Relaxed structures from a DFT study of the etch step *AlF + HF(g) → *AlF-F + H (on 1 N) (HF splitting its H-F bond) on AlN(10-10), with one F on each top Al and one H on each top N

They can include metastable forms, forms that only their symmetry keeps from distorting, and reference structures, such as a clean host or a free molecule. Many lattices were held, and may come from another functional. Learned potentials proposed many of the starting structures, and made any amorphous part.

A slab (48 Al, 13 F, 13 H and 48 N atoms), relaxed in r2SCAN+rVV10 with the first 60 atoms held:
122
Lattice="10.556 0 0 -4.6852 8.7729 0 0 0 27.5" pbc="T T F"
F 1.662 0.183 6
F 4.399 1.645 6
F 7.137 3.107 6
F -0.681 4.57 6
F 2.057 6.031 6
F 4.794 7.494 6
H 8.136 1.237 6.637
H 0.318 2.699 6.636
H 3.056 4.161 6.636
H 5.794 5.623 6.637
H -2.025 7.085 6.637
H 0.713 8.548 6.637
Al 1.38 0.71 7.552
N 8.307 0.917 7.597
Al 4.118 2.172 7.552
N 0.489 2.379 7.597
Al 6.856 3.635 7.552
N 3.227 3.841 7.597
Al -0.963 5.097 7.552
N 5.964 5.304 7.597
Al 1.775 6.559 7.552
N -1.854 6.766 7.597
Al 4.513 8.021 7.552
N 0.884 8.228 7.597
Al 6.636 0.751 8.45
N 3.015 0.944 8.467
Al -1.182 2.213 8.45
N 5.753 2.406 8.467
Al 1.556 3.675 8.45
N -2.065 3.868 8.467
Al 4.294 5.137 8.45
N 0.672 5.33 8.467
Al -3.524 6.599 8.45
N 3.41 6.792 8.467
Al -0.787 8.061 8.45
N -4.408 8.254 8.467
N 6.924 0.213 10.236
N -0.894 1.675 10.236
N 1.843 3.137 10.236
N 4.581 4.599 10.236
N -3.237 6.062 10.236
N -0.499 7.524 10.236
Al 0 0 10.25
Al 2.738 1.462 10.25
Al 5.476 2.924 10.25
Al -2.342 4.386 10.25
Al 0.395 5.848 10.25
Al 3.133 7.311 10.25
Al 5.278 0.001 11.14
Al 8.015 1.463 11.14
Al 0.197 2.925 11.14
Al 2.935 4.387 11.14
Al 5.673 5.849 11.14
Al -2.145 7.311 11.14
N 1.646 0.213 11.15
N 4.383 1.675 11.15
N 7.121 3.137 11.151
N -0.697 4.6 11.15
N 2.041 6.062 11.15
N 4.779 7.524 11.15
Al 1.373 0.73 12.938
N 8.292 0.938 12.927
Al 4.109 2.201 12.938
N 0.481 2.406 12.926
Al 6.844 3.658 12.936
N 3.215 3.876 12.929
Al -0.977 5.122 12.934
N 5.952 5.33 12.923
Al 1.761 6.586 12.94
N -1.871 6.791 12.928
Al 4.504 8.038 12.937
N 0.856 8.255 12.941
Al 6.644 0.736 13.82
N 3.02 0.946 13.838
Al -1.166 2.186 13.816
N 5.754 2.412 13.845
Al 1.568 3.667 13.819
N -2.054 3.855 13.823
Al 4.315 5.13 13.842
N 0.663 5.342 13.849
Al 7.044 6.567 13.838
N 3.406 6.798 13.835
Al -0.798 8.032 13.849
N -4.405 8.248 13.836
Al 10.549 0.009 15.615
N 6.921 0.197 15.61
Al 2.732 1.508 15.606
N 9.663 1.664 15.601
Al 5.471 3.009 15.622
N 1.845 3.153 15.594
Al -2.346 4.393 15.596
N 4.593 4.651 15.619
Al 0.364 5.879 15.629
N -3.21 6.027 15.591
Al 3.141 7.313 15.622
N -0.554 7.525 15.667
Al 5.271 0.026 16.433
N 1.665 0.244 16.465
Al 8.031 1.437 16.506
N 4.406 1.687 16.467
Al 0.22 2.894 16.5
N 7.158 3.095 16.451
Al 2.964 4.38 16.507
N -0.681 4.562 16.478
N 2.041 6.046 16.478
N 4.785 7.505 16.492
Al 5.786 5.878 16.719
Al -2.268 7.287 16.665
H 1.426 0.576 17.408
H 4.229 2.013 17.425
H 6.95 3.416 17.406
H 4.626 7.89 17.431
H -0.832 4.794 17.464
H 1.927 6.315 17.459
F -3.549 6.867 17.879
F 5.664 4.817 18.038
F 8.213 0.891 18.075
F 0.417 2.38 18.075
F 3.052 3.819 18.076
F 0.727 8.29 18.106
F -1.223 7.092 18.259
H -0.318 7.608 18.31

A slab (48 Al, 13 F, 13 H and 48 N atoms), relaxed in r2SCAN+rVV10 with the first 60 atoms held:
122
Lattice="10.556 0 0 -4.6852 8.7729 0 0 0 27.5" pbc="T T F"
F 1.662 0.183 6
F 4.399 1.645 6
F 7.137 3.107 6
F -0.681 4.57 6
F 2.057 6.031 6
F 4.794 7.494 6
H 8.136 1.237 6.637
H 0.318 2.699 6.636
H 3.056 4.161 6.636
H 5.794 5.623 6.637
H -2.025 7.085 6.637
H 0.713 8.548 6.637
Al 1.38 0.71 7.552
N 8.307 0.917 7.597
Al 4.118 2.172 7.552
N 0.489 2.379 7.597
Al 6.856 3.635 7.552
N 3.227 3.841 7.597
Al -0.963 5.097 7.552
N 5.964 5.304 7.597
Al 1.775 6.559 7.552
N -1.854 6.766 7.597
Al 4.513 8.021 7.552
N 0.884 8.228 7.597
Al 6.636 0.751 8.45
N 3.015 0.944 8.467
Al -1.182 2.213 8.45
N 5.753 2.406 8.467
Al 1.556 3.675 8.45
N -2.065 3.868 8.467
Al 4.294 5.137 8.45
N 0.672 5.33 8.467
Al -3.524 6.599 8.45
N 3.41 6.792 8.467
Al -0.787 8.061 8.45
N -4.408 8.254 8.467
N 6.924 0.213 10.236
N -0.894 1.675 10.236
N 1.843 3.137 10.236
N 4.581 4.599 10.236
N -3.237 6.062 10.236
N -0.499 7.524 10.236
Al 0 0 10.25
Al 2.738 1.462 10.25
Al 5.476 2.924 10.25
Al -2.342 4.386 10.25
Al 0.395 5.848 10.25
Al 3.133 7.311 10.25
Al 5.278 0.001 11.14
Al 8.015 1.463 11.14
Al 0.197 2.925 11.14
Al 2.935 4.387 11.14
Al 5.673 5.849 11.14
Al -2.145 7.311 11.14
N 1.646 0.213 11.15
N 4.383 1.675 11.15
N 7.121 3.137 11.151
N -0.697 4.6 11.15
N 2.041 6.062 11.15
N 4.779 7.524 11.15
Al 1.369 0.733 12.939
N 8.292 0.944 12.928
Al 4.107 2.195 12.939
N 0.475 2.407 12.928
Al 6.844 3.656 12.939
N 3.213 3.869 12.928
Al -0.974 5.119 12.938
N 5.95 5.329 12.927
Al 1.765 6.581 12.94
N -1.868 6.793 12.928
Al 4.501 8.043 12.939
N 0.87 8.254 12.929
Al 6.647 0.732 13.827
N 3.017 0.945 13.84
Al -1.17 2.192 13.826
N 5.753 2.406 13.84
Al 1.567 3.657 13.824
N -2.064 3.868 13.838
Al 4.304 5.12 13.827
N 0.672 5.331 13.841
Al -3.516 6.581 13.822
N 3.41 6.794 13.843
Al -0.776 8.043 13.826
N -4.409 8.255 13.837
Al 10.545 0.018 15.624
N 6.921 0.211 15.61
Al 2.729 1.488 15.624
N -0.894 1.673 15.609
Al 5.466 2.946 15.624
N 1.845 3.142 15.606
Al 8.202 4.405 15.62
N 4.583 4.6 15.608
Al 0.388 5.866 15.625
N -3.235 6.06 15.603
Al 3.125 7.331 15.631
N -0.501 7.519 15.612
N 1.664 0.194 16.459
Al 8.026 1.441 16.522
N 4.4 1.651 16.475
Al 0.211 2.903 16.518
N 7.138 3.109 16.469
Al 2.948 4.368 16.521
N -0.685 4.575 16.474
Al 5.685 5.831 16.52
N 2.055 6.035 16.479
Al -2.142 7.3 16.499
N 4.794 7.494 16.475
Al 0.602 8.755 16.521
H 1.464 0.464 17.433
H 4.226 1.971 17.436
H 6.965 3.43 17.43
H -0.845 4.869 17.445
H 1.887 6.354 17.442
H 4.673 7.81 17.448
F 8.278 0.925 18.081
F 0.488 2.414 18.081
F 3.243 3.845 18.073
F 6.012 5.272 18.058
F -1.938 6.788 18.094
F 0.839 8.209 18.076
H -3.375 7.334 19.007
F -4.079 7.955 18.989

A slab (48 Al, 13 F, 13 H and 48 N atoms), relaxed in r2SCAN+rVV10 with the first 60 atoms held:
122
Lattice="10.556 0 0 -4.6852 8.7729 0 0 0 27.5" pbc="T T F"
F 1.662 0.183 6
F 4.399 1.645 6
F 7.137 3.107 6
F -0.681 4.57 6
F 2.057 6.031 6
F 4.794 7.494 6
H 8.136 1.237 6.637
H 0.318 2.699 6.636
H 3.056 4.161 6.636
H 5.794 5.623 6.637
H -2.025 7.085 6.637
H 0.713 8.548 6.637
Al 1.38 0.71 7.552
N 8.307 0.917 7.597
Al 4.118 2.172 7.552
N 0.489 2.379 7.597
Al 6.856 3.635 7.552
N 3.227 3.841 7.597
Al -0.963 5.097 7.552
N 5.964 5.304 7.597
Al 1.775 6.559 7.552
N -1.854 6.766 7.597
Al 4.513 8.021 7.552
N 0.884 8.228 7.597
Al 6.636 0.751 8.45
N 3.015 0.944 8.467
Al -1.182 2.213 8.45
N 5.753 2.406 8.467
Al 1.556 3.675 8.45
N -2.065 3.868 8.467
Al 4.294 5.137 8.45
N 0.672 5.33 8.467
Al -3.524 6.599 8.45
N 3.41 6.792 8.467
Al -0.787 8.061 8.45
N -4.408 8.254 8.467
N 6.924 0.213 10.236
N -0.894 1.675 10.236
N 1.843 3.137 10.236
N 4.581 4.599 10.236
N -3.237 6.062 10.236
N -0.499 7.524 10.236
Al 0 0 10.25
Al 2.738 1.462 10.25
Al 5.476 2.924 10.25
Al -2.342 4.386 10.25
Al 0.395 5.848 10.25
Al 3.133 7.311 10.25
Al 5.278 0.001 11.14
Al 8.015 1.463 11.14
Al 0.197 2.925 11.14
Al 2.935 4.387 11.14
Al 5.673 5.849 11.14
Al -2.145 7.311 11.14
N 1.646 0.213 11.15
N 4.383 1.675 11.15
N 7.121 3.137 11.151
N -0.697 4.6 11.15
N 2.041 6.062 11.15
N 4.779 7.524 11.15
Al 1.368 0.732 12.938
N 8.291 0.944 12.93
Al 4.107 2.195 12.938
N 0.473 2.406 12.928
Al 6.845 3.657 12.94
N 3.213 3.869 12.928
Al -0.975 5.119 12.939
N 5.951 5.331 12.928
Al 1.764 6.581 12.939
N -1.868 6.793 12.928
Al 4.501 8.044 12.938
N 0.87 8.255 12.929
Al 6.646 0.73 13.829
N 3.016 0.942 13.836
Al -1.174 2.197 13.826
N 5.755 2.405 13.84
Al 1.565 3.658 13.822
N -2.067 3.871 13.845
Al 4.304 5.122 13.824
N 0.671 5.331 13.838
Al -3.514 6.58 13.827
N 3.41 6.796 13.841
Al -0.775 8.04 13.826
N -4.409 8.255 13.839
Al -0.013 0.024 15.621
N 6.917 0.21 15.62
Al 2.724 1.486 15.615
N 9.656 1.676 15.608
Al 5.467 2.949 15.621
N 1.842 3.136 15.601
Al -2.35 4.408 15.633
N 4.587 4.603 15.602
Al 0.39 5.86 15.627
N -3.234 6.064 15.612
Al 3.124 7.329 15.629
N -0.496 7.519 15.611
N 1.658 0.193 16.463
Al 8.024 1.446 16.524
N 4.394 1.655 16.464
Al 0.21 2.905 16.521
N 7.133 3.112 16.479
Al 2.95 4.362 16.509
N -0.682 4.571 16.48
Al 5.684 5.832 16.521
N 2.066 6.03 16.461
Al -2.139 7.301 16.516
N 4.795 7.501 16.477
Al 0.591 8.763 16.512
H 1.489 0.514 17.425
H 4.217 1.979 17.424
H 6.959 3.434 17.44
H 1.882 6.251 17.449
H 4.625 7.821 17.439
H -0.795 4.885 17.454
F 8.28 0.906 18.078
F 0.493 2.347 18.062
F 3.25 3.823 18.054
F 5.972 5.306 18.073
F -1.863 6.853 18.096
F 0.77 8.299 18.118
F 0.596 5.871 18.938
H 0.37 6.783 18.916
